Relaxed structures from a DFT study of the reaction Hf(NMe2)4 → Hf(NMe2)3* + NMe2* (dissociative adsorption) on bare InAs(110)

They can include metastable forms and reference structures, such as a clean host or a free molecule. Learned potentials proposed many of the starting structures, and made any amorphous part.

A slab (30 As and 30 In atoms), relaxed in r2SCAN+rVV10 with the first 24 atoms held:
60
Lattice="12.9027 0 0 0 12.1648 0 0 0 27.5" pbc="T T F"
As 2.15 1.718 6.001
As 6.451 1.719 6
As 10.752 1.718 6.001
As 2.151 7.801 6
As 6.451 7.801 6
As 10.752 7.801 6
In 0 0.429 6.723
In 4.301 0.43 6.723
In 8.601 0.43 6.723
In 0 6.512 6.723
In 4.301 6.512 6.723
In 8.602 6.512 6.723
In 2.15 3.001 8.326
In 6.451 3 8.326
In 10.753 3.001 8.326
In 2.151 9.083 8.326
In 6.451 9.083 8.326
In 10.752 9.083 8.326
As 0 4.536 8.421
As 4.301 4.535 8.42
As 8.602 4.535 8.42
As 0 10.617 8.421
As 4.301 10.618 8.421
As 8.602 10.618 8.421
As 2.151 1.547 10.561
As 6.454 1.547 10.562
As 10.753 1.545 10.56
In 0 6.077 10.567
In 4.304 6.081 10.563
In 8.599 6.08 10.562
As 2.151 7.629 10.561
As 6.452 7.634 10.565
As 10.753 7.63 10.561
In 0.001 12.16 10.565
In 4.302 12.162 10.563
In 8.602 12.16 10.566
As 0 4.532 12.708
As 4.299 4.538 12.707
As 8.599 4.531 12.703
As 0.002 10.615 12.708
As 4.303 10.616 12.706
As 8.603 10.616 12.708
In 2.152 3 12.797
In 6.447 3 12.798
In 10.751 2.999 12.793
In 2.152 9.084 12.795
In 6.452 9.083 12.804
In 10.754 9.084 12.794
In 4.299 0.429 14.399
In 8.599 0.433 14.398
In 12.9 0.432 14.399
In 4.299 6.512 14.405
In 8.601 6.511 14.393
In 12.899 6.515 14.398
As 2.149 1.718 15.122
As 6.448 1.716 15.124
As 10.75 1.719 15.121
As 2.149 7.801 15.121
As 6.453 7.799 15.125
As 10.749 7.801 15.121

A slab (30 As, 8 C, 24 H, 1 Hf, 30 In and 4 N atoms), relaxed in r2SCAN+rVV10 with the first 24 atoms held:
97
Lattice="12.9027 0 0 0 12.1648 0 0 0 27.5" pbc="T T F"
As 2.15 1.718 6.001
As 6.451 1.719 6
As 10.752 1.718 6.001
As 2.151 7.801 6
As 6.451 7.801 6
As 10.752 7.801 6
In 0 0.429 6.723
In 4.301 0.43 6.723
In 8.601 0.43 6.723
In 0 6.512 6.723
In 4.301 6.512 6.723
In 8.602 6.512 6.723
In 2.15 3.001 8.326
In 6.451 3 8.326
In 10.753 3.001 8.326
In 2.151 9.083 8.326
In 6.451 9.083 8.326
In 10.752 9.083 8.326
As 0 4.536 8.421
As 4.301 4.535 8.42
As 8.602 4.535 8.42
As 0 10.617 8.421
As 4.301 10.618 8.421
As 8.602 10.618 8.421
In 0.01 0.019 10.547
As 10.742 7.607 10.544
In 4.306 0.014 10.55
In 8.605 0.016 10.552
As 2.158 1.561 10.56
As 6.457 1.566 10.575
As 10.756 1.561 10.569
In 8.597 6.041 10.606
In 4.298 6.066 10.573
In 12.892 6.061 10.571
As 2.141 7.609 10.553
As 6.454 7.607 10.551
As 4.301 4.514 12.72
As 12.886 4.52 12.724
In 6.483 9.113 12.735
In 10.777 9.087 12.741
As 0.009 10.636 12.67
As 4.297 10.593 12.656
As 8.629 10.623 12.679
In 2.141 2.997 12.804
In 6.47 2.997 12.834
In 10.715 2.998 12.818
As 8.601 4.569 12.798
In 2.142 9.083 12.763
In 4.244 0.371 14.366
In 8.578 0.384 14.421
In 12.882 0.414 14.395
In 0.014 6.528 14.38
In 4.277 6.495 14.405
In 8.695 6.448 14.656
As 6.432 7.801 15.005
As 6.392 1.624 15.116
As 2.132 1.695 15.126
As 10.727 1.683 15.14
As 2.155 7.821 15.103
As 10.839 7.905 15.07
H 8.603 9.457 16.148
H 8.295 3.62 16.22
H 6.806 4.559 16.151
C 7.731 4.417 16.718
H 10.388 4.669 16.773
N 8.508 5.661 16.772
H 7.674 10.811 16.819
C 8.364 9.984 17.074
H 3.736 5.652 17.152
C 9.81 5.371 17.39
H 9.297 10.433 17.448
H 10.392 6.286 17.505
H 7.478 4.05 17.725
H 5.156 4.714 17.657
H 3.598 8.047 17.795
C 4.513 5.551 17.933
Hf 7.239 7.134 17.852
N 5.261 6.773 18.1
N 7.774 9.095 18.051
H 9.67 4.919 18.378
C 4.4 7.865 18.524
H 4.969 8.793 18.622
H 3.98 5.272 18.854
H 6.796 10.629 19.135
C 7.508 9.804 19.29
H 3.929 7.648 19.493
H 9.629 7.659 19.574
N 7.851 6.538 19.702
H 8.426 10.242 19.709
H 7.087 9.131 20.04
H 6.182 5.381 20.226
C 9.109 6.991 20.265
H 9.782 6.152 20.496
C 7.142 5.694 20.639
H 7.719 4.791 20.89
H 8.947 7.542 21.204
H 6.947 6.221 21.586

A slab (30 As, 8 C, 24 H, 1 Hf, 30 In and 4 N atoms), relaxed in r2SCAN+rVV10 with the first 24 atoms held:
97
Lattice="12.9027 0 0 0 12.1648 0 0 0 27.5" pbc="T T F"
As 2.15 1.718 6.001
As 6.451 1.719 6
As 10.752 1.718 6.001
As 2.151 7.801 6
As 6.451 7.801 6
As 10.752 7.801 6
In 0 0.429 6.723
In 4.301 0.43 6.723
In 8.601 0.43 6.723
In 0 6.512 6.723
In 4.301 6.512 6.723
In 8.602 6.512 6.723
In 2.15 3.001 8.326
In 6.451 3 8.326
In 10.753 3.001 8.326
In 2.151 9.083 8.326
In 6.451 9.083 8.326
In 10.752 9.083 8.326
As 0 4.536 8.421
As 4.301 4.535 8.42
As 8.602 4.535 8.42
As 0 10.617 8.421
As 4.301 10.618 8.421
As 8.602 10.618 8.421
In 0.009 0.033 10.541
In 4.297 0.032 10.537
In 8.612 0.035 10.537
As 2.148 7.577 10.532
As 6.445 7.569 10.519
As 10.747 7.591 10.542
As 2.155 1.589 10.581
As 6.453 1.576 10.579
As 10.76 1.582 10.575
In 4.293 6.019 10.624
In 8.603 6.034 10.603
In 12.895 6.045 10.582
As 0.007 10.603 12.627
As 4.276 10.564 12.602
As 8.624 10.596 12.62
In 2.137 9.04 12.729
In 6.462 9.104 12.654
In 10.769 9.072 12.736
In 2.173 3.022 12.844
In 6.436 3.001 12.843
In 10.719 3.025 12.825
As 12.9 4.538 12.765
As 8.582 4.58 12.807
As 4.31 4.583 12.852
In 4.222 0.307 14.331
In 8.599 0.346 14.354
In 12.875 0.366 14.352
In 0.018 6.563 14.417
In 8.678 6.489 14.649
In 4.318 6.486 14.713
As 6.493 7.937 14.979
As 6.392 1.514 15.075
As 2.119 1.623 15.118
As 10.733 1.645 15.113
As 2.134 7.903 15.098
As 10.814 7.923 15.099
H 8.551 3.612 15.635
H 6.931 4.099 16.078
H 4.789 3.657 16.232
C 7.972 4.089 16.434
H 3.141 4.217 16.52
N 8.441 5.448 16.721
C 4.174 4.282 16.883
H 10.437 4.763 16.892
N 4.641 5.675 16.879
H 8.03 3.441 17.312
C 9.716 5.38 17.442
H 2.753 6.445 17.51
Hf 6.638 6.353 17.499
H 6.747 10.138 17.488
H 10.146 6.374 17.557
H 5.222 9.289 17.708
C 3.804 6.44 17.82
H 4.191 3.855 17.892
H 4.114 7.49 17.86
H 8.88 9.008 18.13
C 6.211 9.436 18.144
N 6.927 8.187 18.256
H 9.57 4.93 18.433
H 6.305 3.44 18.491
H 3.871 6.016 18.83
C 8.263 8.383 18.792
H 8.776 7.425 18.926
H 6.09 9.913 19.127
N 6.612 5.379 19.293
C 6.457 3.941 19.447
H 8.23 8.862 19.781
H 7.339 3.489 19.925
H 5.591 3.706 20.082
H 6.765 7.071 20.532
C 6.701 5.987 20.61
H 7.579 5.621 21.163
H 5.817 5.74 21.215

A slab (30 As, 8 C, 24 H, 1 Hf, 30 In and 4 N atoms), relaxed in r2SCAN+rVV10 with the first 24 atoms held:
97
Lattice="12.9027 0 0 0 12.1648 0 0 0 27.5" pbc="T T F"
As 2.15 1.718 6.001
As 6.451 1.719 6
As 10.752 1.718 6.001
As 2.151 7.801 6
As 6.451 7.801 6
As 10.752 7.801 6
In 0 0.429 6.723
In 4.301 0.43 6.723
In 8.601 0.43 6.723
In 0 6.512 6.723
In 4.301 6.512 6.723
In 8.602 6.512 6.723
In 2.15 3.001 8.326
In 6.451 3 8.326
In 10.753 3.001 8.326
In 2.151 9.083 8.326
In 6.451 9.083 8.326
In 10.752 9.083 8.326
As 0 4.536 8.421
As 4.301 4.535 8.42
As 8.602 4.535 8.42
As 0 10.617 8.421
As 4.301 10.618 8.421
As 8.602 10.618 8.421
As 2.161 1.517 10.54
As 6.447 1.519 10.548
In 4.302 6.103 10.544
In 8.598 6.098 10.55
In 12.894 6.106 10.545
As 10.758 1.525 10.554
As 2.149 7.647 10.57
As 10.745 7.649 10.563
As 6.449 7.653 10.579
In 0.007 12.142 10.571
In 4.306 12.117 10.613
In 8.603 12.144 10.576
In 2.137 3.003 12.73
In 6.429 3.015 12.736
As 4.284 4.53 12.653
As 8.606 4.509 12.653
As 12.899 4.546 12.66
As 0.016 10.609 12.729
As 8.593 10.602 12.733
In 10.763 3.002 12.763
In 2.184 9.083 12.822
In 6.426 9.076 12.847
In 10.759 9.088 12.809
As 4.302 10.654 12.816
In 8.622 0.431 14.404
In 0.003 0.466 14.372
In 4.313 6.44 14.411
In 0.019 6.489 14.382
In 8.65 6.452 14.362
In 4.227 0.375 14.676
As 6.466 1.733 15.026
As 10.756 1.742 15.105
As 2.085 1.837 15.068
As 6.493 7.689 15.124
As 2.172 7.752 15.132
As 10.77 7.764 15.118
H 4.141 4.516 16.201
H 4.936 9.795 16.256
H 6.284 10.924 16.382
H 5.806 4.037 16.564
H 2.688 10.509 16.6
C 5.327 10.642 16.832
N 4.386 11.771 16.816
C 4.837 4.237 17.022
H 8.744 0.189 17.336
H 8.624 2.727 17.275
C 3.079 11.281 17.276
H 2.356 12.099 17.309
H 2.33 3.755 17.575
N 4.323 3.088 17.73
H 4.927 5.115 17.679
H 5.507 10.282 17.855
Hf 5.282 1.299 17.951
N 7.277 1.412 18.248
C 8.02 2.655 18.193
H 7.346 3.513 18.222
C 8.148 0.263 18.264
C 3.047 3.423 18.338
H 3.16 10.836 18.274
H 7.584 11.498 18.375
H 2.607 2.565 18.845
H 8.703 2.739 19.05
H 8.867 0.315 19.094
H 3.156 4.23 19.076
H 2.649 0.652 19.501
N 4.745 0.621 19.796
C 3.385 0.483 20.286
H 6.703 0.418 20.544
H 3.207 11.638 20.685
C 5.672 0.295 20.869
H 3.18 1.194 21.099
H 5.531 11.424 21.212
H 5.511 0.946 21.74

A slab (30 As, 8 C, 24 H, 1 Hf, 30 In and 4 N atoms), relaxed in r2SCAN+rVV10 with the first 24 atoms held:
97
Lattice="12.9027 0 0 0 12.1648 0 0 0 27.5" pbc="T T F"
As 2.15 1.718 6.001
As 6.451 1.719 6
As 10.752 1.718 6.001
As 2.15 7.801 6
As 6.451 7.801 6
As 10.752 7.801 6
In 0 0.429 6.724
In 4.301 0.43 6.723
In 8.601 0.43 6.723
In 0 6.512 6.722
In 4.301 6.512 6.723
In 8.602 6.512 6.723
In 2.15 3.001 8.326
In 6.451 3 8.326
In 10.753 3.001 8.326
In 2.151 9.083 8.326
In 6.451 9.083 8.326
In 10.752 9.083 8.326
As 0 4.536 8.421
As 4.301 4.535 8.42
As 8.602 4.535 8.42
As 0 10.617 8.421
As 4.301 10.618 8.421
As 8.602 10.618 8.421
In 0.003 0.033 10.537
In 4.291 0.038 10.538
In 8.595 0.035 10.538
As 2.152 7.574 10.529
As 6.456 7.587 10.537
As 10.757 7.572 10.527
As 2.143 1.592 10.582
As 6.447 1.581 10.574
As 10.751 1.579 10.581
In 0.004 6.019 10.625
In 4.307 6.042 10.581
In 8.602 6.032 10.604
As 0.022 10.565 12.603
As 4.293 10.601 12.617
As 8.581 10.595 12.623
In 2.161 9.043 12.721
In 6.434 9.073 12.724
In 10.742 9.102 12.668
In 2.126 3.023 12.848
In 6.484 3.023 12.826
In 10.766 3.001 12.848
As 4.304 4.538 12.766
As 8.622 4.578 12.807
As 12.892 4.586 12.854
In 0.073 0.306 14.335
In 4.327 0.358 14.345
In 8.6 0.345 14.358
In 4.287 6.567 14.411
In 8.526 6.491 14.643
In 12.892 6.491 14.714
As 10.718 7.941 15.004
As 10.807 1.518 15.081
As 2.183 1.614 15.115
As 6.463 1.64 15.113
As 2.171 7.909 15.09
As 6.39 7.932 15.088
H 8.547 3.602 15.727
H 10.204 4.064 16.045
H 12.518 3.625 16.226
H 1.258 4.264 16.365
C 9.186 4.104 16.462
N 8.78 5.49 16.704
C 0.262 4.272 16.826
N 12.632 5.639 16.891
H 6.741 5.005 17.027
H 9.169 3.509 17.38
H 8.623 8.377 17.361
C 7.569 5.521 17.528
Hf 10.628 6.305 17.482
H 1.631 6.389 17.495
H 9.615 9.81 17.578
H 7.257 6.549 17.715
H 0.366 3.83 17.823
C 0.58 6.425 17.801
H 0.292 7.481 17.789
C 9.283 8.884 18.072
H 11.224 3.386 18.334
N 10.411 8.051 18.446
H 7.753 5.024 18.489
H 0.504 6.04 18.828
H 11.776 9.585 18.948
H 8.68 9.152 18.951
N 10.581 5.208 19.207
C 10.951 3.805 19.302
C 11.279 8.711 19.394
H 10.119 3.204 19.697
H 12.048 8.028 19.759
H 11.803 3.661 19.983
H 10.712 9.067 20.265
C 10.139 5.668 20.513
H 9.818 6.707 20.469
H 9.296 5.063 20.878
H 10.941 5.578 21.261

A slab (30 As, 8 C, 24 H, 1 Hf, 30 In and 4 N atoms), relaxed in r2SCAN+rVV10 with the first 24 atoms held:
97
Lattice="12.9027 0 0 0 12.1648 0 0 0 27.5" pbc="T T F"
As 2.15 1.718 6.001
As 6.451 1.719 6
As 10.752 1.718 6.001
As 2.151 7.801 6
As 6.451 7.801 6
As 10.752 7.801 6
In 0 0.429 6.723
In 4.301 0.43 6.723
In 8.601 0.43 6.723
In 0 6.512 6.723
In 4.301 6.512 6.723
In 8.602 6.512 6.723
In 2.15 3.001 8.326
In 6.451 3 8.326
In 10.753 3.001 8.326
In 2.151 9.083 8.326
In 6.451 9.083 8.326
In 10.752 9.083 8.326
As 0 4.536 8.421
As 4.301 4.535 8.42
As 8.602 4.535 8.42
As 0 10.617 8.421
As 4.301 10.618 8.421
As 8.602 10.618 8.421
As 2.158 1.525 10.549
As 6.445 1.524 10.544
In 8.606 6.113 10.537
As 10.763 1.534 10.563
In 4.293 6.095 10.554
In 12.897 6.081 10.558
As 2.138 7.634 10.563
As 6.444 7.646 10.574
As 10.762 7.641 10.556
In 0.008 12.143 10.574
In 4.298 12.121 10.616
In 8.608 12.156 10.565
As 8.638 4.547 12.646
In 6.454 3.095 12.674
As 0.011 4.541 12.695
As 4.268 4.543 12.69
As 0.008 10.612 12.731
As 8.6 10.571 12.69
In 2.141 2.968 12.772
In 10.769 3.005 12.782
In 2.167 9.073 12.806
In 6.411 9.076 12.835
In 10.768 9.068 12.803
As 4.28 10.632 12.794
In 8.694 0.388 14.35
In 12.901 0.448 14.405
In 0.015 6.5 14.409
In 4.305 6.49 14.414
In 8.648 6.456 14.399
In 4.194 0.284 14.712
As 6.458 1.608 14.815
As 10.75 1.739 15.135
As 2.089 1.795 15.112
As 6.491 7.721 15.119
As 2.163 7.785 15.144
As 10.768 7.787 15.135
H 6.857 4.253 15.884
H 6.491 10.951 16.218
H 8.58 4.304 16.281
H 5.086 9.898 16.422
C 7.557 4.311 16.721
H 4.887 4.428 16.678
H 3.126 4.294 16.839
C 5.594 10.785 16.825
N 4.724 11.963 16.812
H 7.422 5.288 17.212
H 3.075 10.706 17.295
C 4.079 4.207 17.383
H 2.803 0.275 17.55
Hf 5.884 1.77 17.582
N 7.376 3.222 17.65
C 3.544 11.644 17.624
H 5.914 10.542 17.846
H 8.207 0.345 17.907
N 4.232 2.877 17.94
H 4.098 4.982 18.163
H 2.182 2.564 18.349
H 9.392 3.204 18.312
C 8.371 3.345 18.702
H 3.818 11.513 18.681
C 7.828 0.069 18.903
C 3.154 2.584 18.863
H 7.774 11.137 18.941
N 6.543 0.694 19.156
H 8.338 4.346 19.158
H 3.296 1.617 19.346
H 8.197 2.617 19.492
H 8.59 0.395 19.625
H 3.098 3.347 19.653
C 6.031 0.391 20.47
H 5.072 0.886 20.635
H 5.885 11.475 20.613
H 6.72 0.732 21.257

A slab (30 As, 8 C, 24 H, 1 Hf, 30 In and 4 N atoms), relaxed in r2SCAN+rVV10 with the first 24 atoms held:
97
Lattice="12.9027 0 0 0 12.1648 0 0 0 27.5" pbc="T T F"
As 2.15 1.718 6.001
As 6.451 1.719 6
As 10.752 1.718 6.001
As 2.151 7.801 6
As 6.451 7.801 6
As 10.752 7.801 6
In 0 0.429 6.723
In 4.301 0.43 6.723
In 8.601 0.43 6.723
In 0 6.512 6.723
In 4.301 6.512 6.723
In 8.602 6.512 6.723
In 2.15 3.001 8.326
In 6.451 3 8.326
In 10.753 3.001 8.326
In 2.151 9.083 8.326
In 6.451 9.083 8.326
In 10.752 9.083 8.326
As 0 4.536 8.421
As 4.301 4.535 8.42
As 8.602 4.535 8.42
As 0 10.617 8.421
As 4.301 10.618 8.421
As 8.602 10.618 8.421
As 2.163 1.526 10.539
As 10.761 1.524 10.548
As 6.445 1.53 10.56
In 4.298 6.091 10.555
In 8.59 6.089 10.556
In 12.895 6.091 10.552
As 2.145 7.639 10.566
As 6.442 7.646 10.574
As 10.746 7.635 10.557
In 0.014 12.148 10.57
In 4.302 12.124 10.611
In 8.601 12.156 10.565
In 6.429 3.038 12.743
As 0.009 4.53 12.67
As 4.279 4.538 12.697
As 8.613 4.51 12.677
As 0.026 10.627 12.731
As 8.593 10.571 12.686
In 2.151 2.971 12.755
In 10.767 2.998 12.754
In 2.204 9.101 12.798
In 6.387 9.099 12.819
In 10.783 9.092 12.786
As 4.292 10.698 12.815
In 8.652 6.5 14.338
In 8.655 0.363 14.376
In 12.9 0.463 14.405
In 0.025 6.499 14.365
In 4.316 6.502 14.404
In 4.034 0.143 14.947
As 6.375 1.526 14.921
As 10.726 1.73 15.098
As 2.052 1.858 15.111
As 6.5 7.738 15.102
As 2.162 7.783 15.119
As 10.783 7.794 15.098
H 5.8 10.354 16.501
H 9.276 3.883 16.615
H 8.704 5.569 16.614
H 4.42 9.275 16.71
N 3.987 11.365 16.817
C 4.855 10.236 17.039
H 2.163 10.263 17.041
C 8.808 4.659 17.236
H 4.508 3.371 17.329
H 8.828 11.337 17.314
H 2.051 12.021 17.305
Hf 7.029 2.312 17.447
C 2.697 11.147 17.434
H 7.131 11.758 17.617
H 3.469 2.034 17.817
N 7.527 4.24 17.752
H 6.705 6.177 17.911
H 9.516 4.928 18.033
C 8.154 11.882 17.997
H 10.595 0.841 18.062
N 8.505 1.122 18.099
H 5.093 10.12 18.111
C 4.269 2.698 18.168
C 6.885 5.285 18.526
H 2.811 10.983 18.518
N 5.44 1.943 18.579
C 9.818 1.331 18.665
H 10.051 2.395 18.708
H 5.93 4.937 18.919
H 3.878 3.321 18.984
H 8.198 11.377 18.972
H 4.42 0.243 19.262
H 7.512 5.59 19.374
C 5.148 0.981 19.617
H 9.877 0.923 19.683
H 6.057 0.458 19.915
H 4.734 1.475 20.506

A slab (30 As, 8 C, 24 H, 1 Hf, 30 In and 4 N atoms), relaxed in r2SCAN+rVV10 with the first 24 atoms held:
97
Lattice="12.9027 0 0 0 12.1648 0 0 0 27.5" pbc="T T F"
As 2.15 1.718 6.001
As 6.451 1.719 6
As 10.752 1.718 6.001
As 2.151 7.801 6
As 6.451 7.801 6
As 10.752 7.801 6
In 0 0.429 6.723
In 4.301 0.43 6.723
In 8.601 0.43 6.723
In 0 6.512 6.723
In 4.301 6.512 6.723
In 8.602 6.512 6.723
In 2.15 3.001 8.326
In 6.451 3 8.326
In 10.753 3.001 8.326
In 2.151 9.083 8.326
In 6.451 9.083 8.326
In 10.752 9.083 8.326
As 0 4.536 8.421
As 4.301 4.535 8.42
As 8.602 4.535 8.42
As 0 10.617 8.421
As 4.301 10.618 8.421
As 8.602 10.618 8.421
As 2.165 1.525 10.54
In 8.591 6.092 10.549
As 6.447 1.525 10.554
As 10.767 1.525 10.553
In 4.294 6.091 10.555
In 12.892 6.094 10.553
As 2.144 7.642 10.571
As 6.441 7.646 10.571
As 10.744 7.642 10.563
In 0.018 12.146 10.571
In 4.302 12.123 10.611
In 8.608 12.158 10.563
In 6.426 3.028 12.737
As 0.01 4.521 12.665
As 4.279 4.531 12.692
As 8.61 4.504 12.66
As 0.034 10.619 12.73
As 8.596 10.593 12.697
In 2.151 2.964 12.76
In 10.764 2.995 12.764
In 2.215 9.097 12.81
In 6.397 9.11 12.808
In 10.783 9.101 12.796
As 4.299 10.705 12.821
In 8.671 6.518 14.288
In 8.652 0.391 14.387
In 12.889 0.448 14.407
In 0.039 6.488 14.358
In 4.338 6.488 14.402
In 4.045 0.159 14.948
As 6.383 1.558 14.944
As 10.732 1.733 15.119
As 2.037 1.847 15.113
As 6.522 7.74 15.076
As 2.177 7.762 15.123
As 10.796 7.778 15.098
H 9.788 4.477 16.303
H 8.069 4.952 16.36
H 5.805 10.334 16.494
H 4.393 9.271 16.56
H 3.575 4.495 16.657
N 4.001 11.358 16.809
C 8.934 4.649 16.977
C 4.834 10.195 16.977
H 2.149 10.302 17.035
H 4.029 2.857 17.108
Hf 6.742 2.815 17.348
H 2.091 12.057 17.334
C 4.08 3.905 17.437
C 2.712 11.163 17.437
H 5.065 6.401 17.508
N 5.454 4.326 17.643
H 9.173 5.505 17.625
N 8.602 3.46 17.736
H 8.123 0.543 17.869
H 10.583 2.815 18.046
H 5.019 9.991 18.046
C 5.553 5.668 18.168
H 6.875 11.512 18.243
H 6.598 5.965 18.275
H 3.48 3.989 18.354
H 2.839 10.975 18.516
C 7.318 0.292 18.576
N 6.326 1.354 18.629
C 9.676 3.058 18.616
H 4.691 0.151 19.151
H 9.387 2.18 19.194
H 5.07 5.744 19.151
H 9.928 3.862 19.321
C 5.219 1.044 19.505
H 4.509 1.872 19.524
H 7.792 0.132 19.554
H 5.565 0.867 20.532

A slab (30 As, 8 C, 24 H, 1 Hf, 30 In and 4 N atoms), relaxed in r2SCAN+rVV10 with the first 24 atoms held:
97
Lattice="12.9027 0 0 0 12.1648 0 0 0 27.5" pbc="T T F"
As 2.15 1.718 6.001
As 6.451 1.719 6
As 10.752 1.718 6.001
As 2.15 7.801 6
As 6.451 7.801 6
As 10.752 7.801 6
In 0 0.429 6.724
In 4.301 0.43 6.723
In 8.601 0.43 6.723
In 0 6.512 6.722
In 4.301 6.512 6.723
In 8.602 6.512 6.723
In 2.15 3.001 8.326
In 6.451 3 8.326
In 10.753 3.001 8.326
In 2.151 9.083 8.326
In 6.451 9.083 8.326
In 10.752 9.083 8.326
As 0 4.536 8.421
As 4.301 4.535 8.42
As 8.602 4.535 8.42
As 0 10.617 8.421
As 4.301 10.618 8.421
As 8.602 10.618 8.421
As 2.158 1.522 10.541
As 6.441 1.519 10.543
In 4.298 6.096 10.55
As 10.761 1.527 10.556
In 8.602 6.093 10.555
In 12.899 6.091 10.556
As 2.149 7.644 10.571
As 6.448 7.645 10.57
As 10.753 7.641 10.561
In 0.008 12.144 10.573
In 4.296 12.118 10.616
In 8.604 12.155 10.566
In 6.435 3.041 12.705
As 0.01 4.529 12.676
As 4.278 4.535 12.68
As 8.622 4.501 12.666
As 0.023 10.61 12.728
As 8.588 10.579 12.694
In 2.152 2.971 12.754
In 10.776 2.988 12.775
In 2.209 9.107 12.806
In 6.385 9.1 12.811
In 10.766 9.083 12.801
As 4.298 10.713 12.835
In 0.036 0.432 14.411
In 8.683 0.371 14.383
In 0.005 6.498 14.372
In 4.285 6.503 14.377
In 8.614 6.464 14.353
In 4.094 0.206 14.949
As 6.435 1.584 14.902
As 10.771 1.697 15.114
As 2.067 1.863 15.117
As 6.472 7.728 15.082
As 2.145 7.781 15.124
As 10.748 7.77 15.108
H 5.865 10.351 16.415
H 3.469 4.042 16.635
H 5.093 4.762 16.582
H 4.427 9.331 16.571
H 9.664 5.174 16.665
N 4.112 11.429 16.822
H 9.531 3.438 16.924
C 4.92 10.243 16.954
C 4.343 4.303 17.249
H 2.274 10.399 17.198
Hf 6.782 2.815 17.313
C 9.259 4.411 17.349
H 2.234 0 17.409
N 7.821 4.537 17.519
C 2.859 11.276 17.528
H 7.831 6.654 17.552
N 4.901 3.13 17.903
H 5.98 0.259 17.959
H 4.044 5.078 17.969
H 5.165 10.043 18.012
C 7.469 5.799 18.139
H 7.486 11.512 18.117
H 3.045 2.191 18.206
H 6.388 5.9 18.235
H 9.794 4.528 18.302
N 7.689 1.43 18.431
C 6.922 0.198 18.526
H 3.043 11.146 18.607
H 9.576 0.551 18.754
C 3.947 2.469 18.766
C 8.941 1.356 19.149
H 9.493 2.292 19.067
H 7.912 5.879 19.141
H 4.378 1.56 19.184
H 3.641 3.124 19.593
H 6.667 12.128 19.569
H 8.774 1.151 20.215
